Relaxed structures: amorphous Al59Si41 oxynitride with 46% N

A learned potential made each cell by melting and quenching, and DFT then relaxed it at 0 K.

A cell of the glass, with its volume free (Al24N26O31Si17), relaxed in r2SCAN+rVV10:
98
Lattice="10.2161 0 0 0 10.2161 0 0 0 10.2161" pbc="T T T"
Si 2.546 4.496 0.048
Al 6.504 7.681 0.254
N 2.798 2.787 0.351
N 0.854 0.596 0.716
N 8.203 1.332 0.67
N 7.581 4.139 1.026
O 6.695 9.289 1
N 3.842 9.411 1.142
Al 4.461 2.604 1.185
Al 0.265 9.04 1.21
Si 10.135 4.865 1.332
N 1.592 5.21 1.334
Si 4.769 5.706 1.447
N 6.273 6.429 1.489
Si 8.36 2.792 1.646
O 10.074 3.123 1.622
Si 7.839 10.2 1.743
O 4.736 4.144 2.038
N 1.576 8.092 2.078
Al 5.169 10.009 2.176
Si 7.428 5.377 2.26
O 9.133 9.437 2.266
Al 0.821 1.49 2.369
Si 2.086 6.473 2.375
O 3.718 6.488 2.401
O 4.575 1.514 2.536
N 9.149 5.746 2.481
Si 2.834 9.253 2.464
O 6.763 0.375 2.974
N 2.162 0.468 3.2
O 8.063 2.618 3.195
O 4.179 9.039 3.537
N 6.571 4.973 3.663
Al 4.832 4.206 3.849
O 10.194 1.377 3.923
O 3.182 3.345 3.928
N 1.631 5.979 3.955
Al 3.487 1.541 4.065
Al 9.966 5.865 4.151
O 0.084 4.065 4.441
Al 9.121 2.661 4.624
Si 6.612 0.251 4.671
Al 1.819 4.219 4.668
Al 1.105 0.134 4.844
O 7.097 8.936 4.753
O 4.165 6.267 5.018
N 4.949 0.742 5.114
Al 2.536 6.947 5.207
Si 6.733 4.739 5.29
O 9.522 7.16 5.296
Al 3.963 9.331 5.349
N 2.146 8.756 5.387
N 5.377 3.715 5.608
O 2.159 1.325 5.708
N 7.507 1.267 5.711
O 8.105 3.974 5.685
Al 8.325 8.369 5.809
O 6.674 6.187 6.068
N 9.813 9.693 6.075
Si 5.126 6.723 6.294
Al 5.689 1.902 6.429
O 2.265 3.841 6.369
Al 0.653 8.087 6.415
N 9.771 2.33 6.497
N 5.014 8.394 6.525
O 1.616 6.523 6.629
Si 8.905 0.82 6.658
Al 3.997 4.128 6.898
Al 1.383 2.327 6.952
Si 8.812 3.627 7.182
O 9.67 4.929 7.437
N 4.456 5.779 7.535
O 4.387 2.588 7.616
N 7.666 8.507 7.578
Si 6.004 8.997 7.805
N 5.954 0.511 8.038
Al 0.809 5.81 8.043
O 10.152 7.456 8.061
O 8.587 0.824 8.302
N 7.695 3.396 8.439
O 0.884 1.848 8.71
Si 8.768 7.977 8.736
Al 4.518 1.339 8.805
O 1.924 4.717 8.807
Si 4.073 6.622 8.916
N 3.034 0.381 8.987
O 2.719 7.541 9.085
Al 7.111 1.714 9.166
N 5.235 8.033 9.171
Al 8.072 4.832 9.589
O 7.902 6.837 9.6
Al 9.697 0.778 9.659
Al 3.547 8.998 9.666
Si 2.024 1.389 9.868
O 9.434 9.051 9.866
O 9.769 5.117 9.989
O 5.531 2.024 10.132
N 4.036 5.43 10.175

A cell of the glass, with its volume free (Al25N27O31Si17), relaxed in r2SCAN+rVV10:
100
Lattice="10.4871 0 0 0 10.4871 0 0 0 10.4871" pbc="T T T"
N 7.278 0.352 0.405
O 6.097 8.134 0.675
N 0.745 3.801 0.936
O 3.658 2.669 1.021
Al 1.781 2.297 1.169
Al 1.373 5.499 1.222
O 3.743 9.271 1.195
O 9.006 2.445 1.297
N 8.447 5.279 1.404
O 9.732 7.826 1.394
Si 5.083 8.731 1.941
O 2.619 6.379 2.043
Si 6.964 0.567 2.096
N 0.787 1.034 2.131
Al 9.745 4.087 2.088
Si 4.694 2.968 2.313
Si 9.182 6.565 2.308
Si 9.641 1.547 2.522
O 4.872 4.557 2.49
N 6.118 2.064 2.604
N 0.165 5.738 2.699
N 6.193 9.694 2.732
Al 4.038 5.974 2.984
N 8.478 0.465 3.063
N 5.1 7.493 3.22
Si 1.391 10.354 3.18
O 1.223 8.708 3.309
O 3.538 2.617 3.5
O 9.685 2.931 3.537
Al 1.469 6.828 3.496
O 2.954 0.074 3.562
N 8.323 7.121 3.636
Al 6.857 8.173 3.651
Si 3.602 1.284 4.391
Al 6.467 2.199 4.491
O 0.611 0.196 4.616
N 3.045 6.42 4.606
O 7.422 3.867 4.777
Al 8.416 10.277 4.791
N 5.127 0.888 4.899
Al 4.601 7.265 5.083
Al 0.686 8.838 5.112
N 0.61 6.982 5.245
Al 9.226 7.139 5.234
Al 9.052 2.949 5.256
O 9.469 8.977 5.373
N 6.972 9.076 5.355
O 5.681 5.96 5.538
N 7.911 1.436 5.657
O 5.323 3.207 5.739
Si 5.587 9.979 5.661
Si 6.291 4.529 5.788
O 2.915 1.535 5.927
O 0.193 2.338 5.898
Si 1.989 6.237 5.969
Al 1.213 0.891 6.175
N 4.47 8.768 6.271
O 1.803 9.487 6.328
O 1.829 4.7 6.359
O 9.359 4.372 6.468
Al 4.578 1.916 6.822
Al 0.523 3.756 6.843
N 8.403 6.82 6.844
N 5.864 0.344 7.244
Al 7.733 8.46 7.209
Si 2.934 8.703 7.21
Si 7.614 0.856 7.289
O 6.914 4.501 7.359
N 2.527 7.062 7.4
Si 8.45 5.318 7.543
N 8.55 10.046 7.757
O 0.797 0.662 7.887
Si 5.144 9.466 8.022
O 7.64 2.051 8.409
N 4.668 2.705 8.441
N 3.557 9.609 8.543
N 0.528 3.375 8.55
N 6.32 8.421 8.628
Al 6.336 3.293 8.701
Al 10.062 9.961 8.9
Si 0.683 1.83 9.039
Al 2.471 6.266 9.109
N 8.806 5.062 9.167
Al 3.447 3.077 9.688
O 2.915 4.712 9.7
O 9.018 8.478 9.663
O 9.862 1.116 9.772
Al 0.031 4.602 9.763
Al 5.449 7.168 9.811
O 2.07 1.772 9.945
O 6.263 5.665 9.925
O 3.689 7.314 9.896
N 1.007 9.063 9.886
N 0.784 6.327 10.088
Al 2.855 8.985 10.169
Al 7.358 9.16 10.161
Al 8.193 1.818 10.273
O 7.1 3.382 10.325
Si 7.652 4.973 10.45
Si 10.431 7.848 10.399

A cell of the glass, with its volume free (Al24N26O31Si17), relaxed in r2SCAN+rVV10:
98
Lattice="10.2844 0 0 0 10.2844 0 0 0 10.2844" pbc="T T T"
O 10.093 3.135 0.164
Al 8.254 7.631 0.247
Al 5.422 9.018 0.192
Al 6.197 6.019 0.382
N 9.461 8.988 0.351
O 2.215 7.258 0.458
O 7.115 4.419 0.643
Si 9.366 1.709 0.69
N 4.358 6.034 0.754
Al 0.864 4.289 1.039
Al 2.846 9.012 1.049
O 4.76 2.924 1.199
O 8.017 2.016 1.471
N 0.187 0.85 1.64
N 0.271 5.902 1.634
O 3.227 0.37 1.663
N 7.53 6.772 1.794
Si 10.194 9.465 1.787
Si 1.378 7.07 1.869
N 4.491 8.517 1.973
Al 1.858 1.365 2.068
Al 7.661 3.58 2.093
N 1.367 8.723 2.203
O 1.714 3.215 2.269
Si 4.217 6.83 2.299
Si 5.022 2.947 2.76
Al 9.124 6.049 2.756
O 9.069 4.21 2.936
O 9.213 8.821 2.923
O 2.622 6.587 2.995
Al 4.31 10.101 3.089
O 6.369 3.704 3.233
O 5.254 1.368 3.279
Si 6.72 7.061 3.282
N 5.238 6.308 3.556
O 2.444 1.35 3.744
O 6.786 8.629 3.847
Si 2.304 2.96 3.905
N 3.904 3.58 3.935
O 7.897 6.39 4.216
Si 8.306 9.101 4.176
N 0.086 6.169 4.436
Al 10.011 4.307 4.452
O 8.339 0.347 4.593
Al 1.865 6.659 4.737
Al 4.766 4.995 4.824
N 1.034 3.221 4.976
N 4.312 10.029 5.022
Al 4.983 1.533 5.074
O 8.939 8.262 5.446
O 6.711 2.047 5.638
O 8.714 4.654 5.599
O 3.312 5.813 5.611
Si 8.959 6.41 5.581
Al 2.582 9.882 5.879
O 1.23 0.655 6.042
Si 7.907 0.98 6.014
N 2.14 8.004 6.04
Si 0.639 2.138 6.305
O 5.822 4.326 6.282
Al 7.661 3.547 6.445
O 4.215 2.222 6.456
N 9.102 2.045 6.56
Al 5.131 9.385 6.594
Si 3.435 7.019 6.841
N 5.007 7.612 6.932
O 10.227 6.169 7.113
N 7.867 6.757 7.11
Al 8.389 8.593 7.139
N 7.123 10.067 7.103
Si 4.961 3.3 7.395
O 3.514 10.014 7.451
Al 1.02 7.571 7.581
N 1.021 2.841 7.79
N 9.975 8.833 7.922
O 3.827 4.167 8.125
Si 8.931 5.791 8.127
Al 6.235 6.906 8.059
N 8.438 4.135 8.164
N 2.622 6.725 8.312
N 6.101 2.546 8.535
Al 9.652 2.71 8.454
Al 2.472 3.243 8.761
Al 7.098 0.814 8.852
O 6.025 5.397 8.914
Si 2.97 0.166 8.95
N 9.052 1.062 9.333
Al 6.983 3.987 9.252
Si 10.065 9.808 9.262
N 3.263 1.727 9.42
O 1.422 10.066 9.407
O 9.046 6.353 9.6
N 6.558 7.761 9.726
O 3.725 9.221 9.793
Si 3.02 6.058 9.865
Al 4.942 1.839 10.122
O 2.12 4.619 10.051
N 6.02 0.382 10.199

A cell of the glass, with its volume free (Al25N27O31Si17), relaxed in r2SCAN+rVV10:
100
Lattice="10.3634 0 0 0 10.3634 0 0 0 10.3634" pbc="T T T"
Si 10.03 6.337 0.229
O 4.944 2.812 0.266
N 1.564 3.873 0.415
N 8.778 2.153 0.466
O 9.115 7.632 0.502
O 2.54 1.657 0.623
Si 3.145 0.132 0.677
Al 6.273 0.411 0.656
Si 5.355 6.235 0.784
N 7.153 9.21 0.946
O 0.364 10.346 0.887
N 1.152 6.558 0.968
O 9.291 5.195 1.299
Si 9.731 1.071 1.453
O 5.825 4.847 1.577
Al 9.149 3.474 1.756
Al 1.82 2.827 1.902
Al 5.467 2.999 1.859
N 5.088 7.431 2.027
N 6.035 1.232 2.298
Si 6.723 8.163 2.307
N 3.295 10.102 2.26
N 0.135 2.322 2.426
N 7.505 6.72 2.686
Al 1.297 6.591 2.825
O 9.021 0.482 2.929
Si 8.841 5.772 2.866
O 1.218 8.296 3.119
Al 6.46 5.175 3.241
N 8.155 4.182 3.301
Al 4.861 10.358 3.26
N 2.957 5.86 3.379
Si 2.366 9.3 3.438
Al 7.343 0.671 3.5
N 2.707 2.776 3.473
Si 4.173 7.049 3.474
O 5.324 3.645 3.578
N 6.63 9.279 3.736
N 10.129 6.099 3.89
Al 0.022 1.292 3.992
Al 3.568 4.269 4.094
N 3.748 8.548 4.221
O 5.333 6.15 4.378
N 1.632 0.202 4.451
Si 2.838 1.598 4.677
N 4.423 0.864 4.894
N 7.211 1.765 5.043
Al 8.355 3.511 5.092
Al 5.615 2.713 5.207
Si 7.247 8.685 5.386
N 9.69 2.088 5.497
Si 9.469 6.411 5.473
N 7.885 7.072 5.501
O 4.02 3.556 5.703
Al 4.418 9.388 5.723
O 6.754 4.198 5.796
Al 6.144 6.48 5.933
Si 8.379 1.091 6.136
N 8.341 9.769 6.095
Si 1.7 0.025 6.281
N 2.173 1.729 6.304
O 9.182 4.916 6.3
O 0.147 7.202 6.433
N 5.834 8.392 6.351
O 2.932 9.373 6.793
Al 3.636 2.486 7.147
N 0.359 0.001 7.199
Al 0.373 1.928 7.21
Al 6.436 4.276 7.607
N 5.566 5.906 7.595
Al 9.343 9.172 7.629
O 8.602 1.549 7.745
O 5.419 2.86 7.653
O 0.29 3.554 7.844
O 4.19 0.852 7.996
Si 9.405 4.537 8.04
Al 0.763 6.892 8.053
Al 6.206 7.579 8.35
O 2.305 6.146 8.521
O 7.832 8.242 8.538
Al 3.668 9.637 8.526
N 7.93 3.831 8.617
Al 4.038 6.367 8.565
O 3.084 3.104 8.683
O 4.481 8.106 8.681
O 0.36 8.414 8.731
N 9.93 5.829 8.972
O 0.924 1.535 9.054
Al 5.041 1.925 9.162
Si 8.085 2.201 9.213
O 9.065 10.025 9.404
O 6.721 1.283 9.489
Al 0.59 10.081 9.452
Si 1.918 2.659 9.695
O 2.398 9.717 9.782
O 6.337 6.783 10.022
Si 8.262 8.743 10.1
O 4.639 0.123 10.329
Al 2.203 5.502 10.347
O 3.986 5.808 10.307

A cell of the glass, with its volume free (Al24N26O31Si17), relaxed in r2SCAN+rVV10:
98
Lattice="10.3485 0 0 0 10.3485 0 0 0 10.3485" pbc="T T T"
O 1.981 6.17 0.044
Al 8.948 8.862 0.426
O 2.477 3.319 0.523
Si 9.503 1.727 0.551
Si 8.719 4.491 0.741
N 8.207 2.823 0.847
O 9.482 0.113 0.877
Al 4.097 0.939 0.891
Al 4.175 3.83 0.94
Si 6.789 6.972 1.027
N 10.226 7.553 1.034
N 5.215 2.362 1.089
Al 1.798 4.821 1.165
Al 1.027 0.15 1.408
O 7.45 8.523 1.388
N 10.318 4.572 1.62
N 7.94 5.781 1.575
O 0.366 1.866 1.658
Si 6.763 2.276 1.771
O 4.695 9.843 1.827
O 2.658 0.753 1.852
O 7.146 0.769 2.134
N 3.415 5.108 2.167
Al 9.594 6.223 2.238
N 5.631 6.995 2.256
O 2.944 7.818 2.431
Al 1.159 7.905 2.402
Al 6.322 9.624 2.436
Si 4.058 6.619 2.687
Al 3.124 9.666 2.845
Al 0.413 3.128 2.853
O 1.185 9.52 2.864
O 6.785 3.313 3.041
O 2.131 3.2 3.422
O 0.536 6.653 3.447
Al 3.369 4.489 3.962
Al 6.252 6.606 4.026
N 6.12 9.483 4.299
N 4.32 6.303 4.377
N 10.111 2.952 4.501
Si 6.45 3.635 4.588
N 7.833 7.49 4.606
O 3.487 9.655 4.616
O 8.849 10.131 4.583
O 4.729 3.485 4.702
N 6.961 5.175 5.001
O 1.102 0.307 5.148
Al 1.459 3.091 5.118
Al 0.922 6.126 5.11
Si 7.602 9.122 5.055
O 2.081 4.811 5.242
Si 4.931 9.566 5.502
Al 8.823 2.558 5.596
O 9.725 5.631 5.585
N 6.993 2.484 5.684
Si 8.212 6.166 5.653
Si 10.052 10.181 5.681
O 2.02 7.323 5.939
Al 2.612 0.328 6.026
O 2.646 2.174 6.033
Al 4.444 2.367 6.076
Al 3.811 6.762 6.093
N 4.567 0.564 6.476
N 10.085 8.674 6.502
O 4.834 8.223 6.585
O 9.609 1.143 6.712
N 7.493 9.346 6.737
Si 1.254 8.243 7.15
O 8.87 3.382 7.284
N 8.122 6.701 7.33
Al 6.954 3.038 7.457
Si 8.687 8.32 7.481
N 2.128 9.646 7.506
N 3.905 5.73 7.597
N 5.035 2.866 7.787
Si 9.347 2.045 8.099
O 6.558 4.723 8.089
Al 4.707 1.052 8.288
Si 4.854 4.539 8.335
Al 7.44 10.206 8.336
O 1.841 3.945 8.389
N 1.069 7.126 8.403
O 7.752 1.611 8.487
Al 2.251 5.629 8.541
Al 5.326 8.239 8.598
Si 7.525 5.948 8.713
O 5.791 10.064 8.881
N 8.673 9.027 9.015
Si 2.659 9.671 9.136
O 3.791 8.501 9.308
N 3.241 0.975 9.446
N 0.021 1.989 9.412
Al 1.9 2.529 9.382
O 8.644 5.058 9.543
N 6.509 7.001 9.639
O 4.647 4.716 9.907
Si 1.06 7.582 10.056
N 1.51 9.232 10.328

A cell of the glass, with its volume free (Al25N27O31Si17), relaxed in r2SCAN+rVV10:
100
Lattice="10.3143 0 0 0 10.3143 0 0 0 10.3143" pbc="T T T"
Al 2.752 0.963 0.032
N 2.842 5.988 0.056
N 9.378 7.175 0.106
Si 5.998 1.859 0.347
N 9.173 2.459 0.309
O 4.367 1.437 0.657
Al 0.521 3.185 0.669
O 9.408 9.712 0.761
O 1.288 8.524 0.886
N 7.134 0.782 1.171
O 7.434 5.646 1.15
Si 5.224 8.14 1.231
N 6.382 3.233 1.344
Si 8.154 7.136 1.267
N 6.933 8.282 1.33
O 2.343 0.356 1.679
Si 3.24 5.873 1.674
O 3.883 4.352 1.946
Al 8.093 2.354 1.956
O 4.548 6.884 2.032
Si 6.89 9.756 2.215
Al 4.009 0.808 2.329
Si 1.533 9.299 2.28
N 1.069 3.253 2.386
N 5.086 9.528 2.403
Al 5.241 3.545 2.737
Al 7.659 5.221 2.874
N 2.143 5.827 2.927
N 9.433 1.442 3.009
O 8.432 6.878 3.009
N 8.612 3.768 3.249
Al 2.582 3.859 3.17
O 2.618 8.762 3.312
N 3.973 2.301 3.418
O 0.26 9.27 3.39
Si 10.13 2.949 3.466
N 7.764 9.608 3.75
Si 9.34 0.099 3.915
N 6.179 4.707 3.882
O 6.65 1.777 4.025
Al 4.201 8.752 3.991
Si 2.511 6.172 4.498
Al 8.181 7.887 4.543
Al 7.285 3.289 4.569
O 2.212 0.93 4.698
O 4.68 0.035 4.836
Si 3.717 1.466 4.916
N 3.953 7.116 4.91
O 3.136 4.631 4.975
Al 5.405 5.922 5.017
N 0.295 3.087 5.142
Al 6.509 0.445 5.213
O 6.592 7.315 5.218
Al 0.773 8.715 5.317
N 1.32 6.754 5.508
N 9.889 0.169 5.551
Al 0.881 1.423 5.678
N 9.435 8.017 5.959
O 3.852 2.373 6.221
O 7.948 3.112 6.166
Si 9.465 3.724 6.222
N 8.996 5.35 6.212
Si 10.192 6.542 6.408
O 7.315 9.456 6.389
N 2.101 9.103 6.549
Al 3.837 4.064 6.582
O 5.481 4.991 6.58
Al 3.317 7.742 6.621
O 6.148 1.339 6.658
Si 6.419 8.116 6.766
N 4.882 8.554 7.137
Al 9.051 9.759 7.133
Al 7.338 5.375 7.343
O 1.4 1.248 7.409
O 9.99 3.169 7.728
O 7.2 7.095 7.715
O 2.483 4.088 7.826
Si 1.62 9.929 7.894
O 0.393 6.295 8.03
O 3.266 6.559 8.008
Si 6.641 1.226 8.152
Al 1.335 2.813 8.27
N 8.318 0.829 8.387
N 0.209 9.333 8.64
Al 4.591 9.352 8.712
Al 8.521 2.891 8.898
N 8.06 4.712 8.911
Al 1.898 5.53 8.856
O 2.917 10.158 8.986
O 5.721 0.255 9.108
N 6.495 2.606 9.194
Al 9.55 5.691 9.335
O 5.363 5.467 9.487
Si 4.169 6.54 9.464
O 0.588 4.568 9.806
O 1.681 2.232 9.909
N 4.604 8.104 10.003
Al 6.642 4.469 10.148
Si 10.262 8.645 10.203
Al 8.658 0.698 10.253
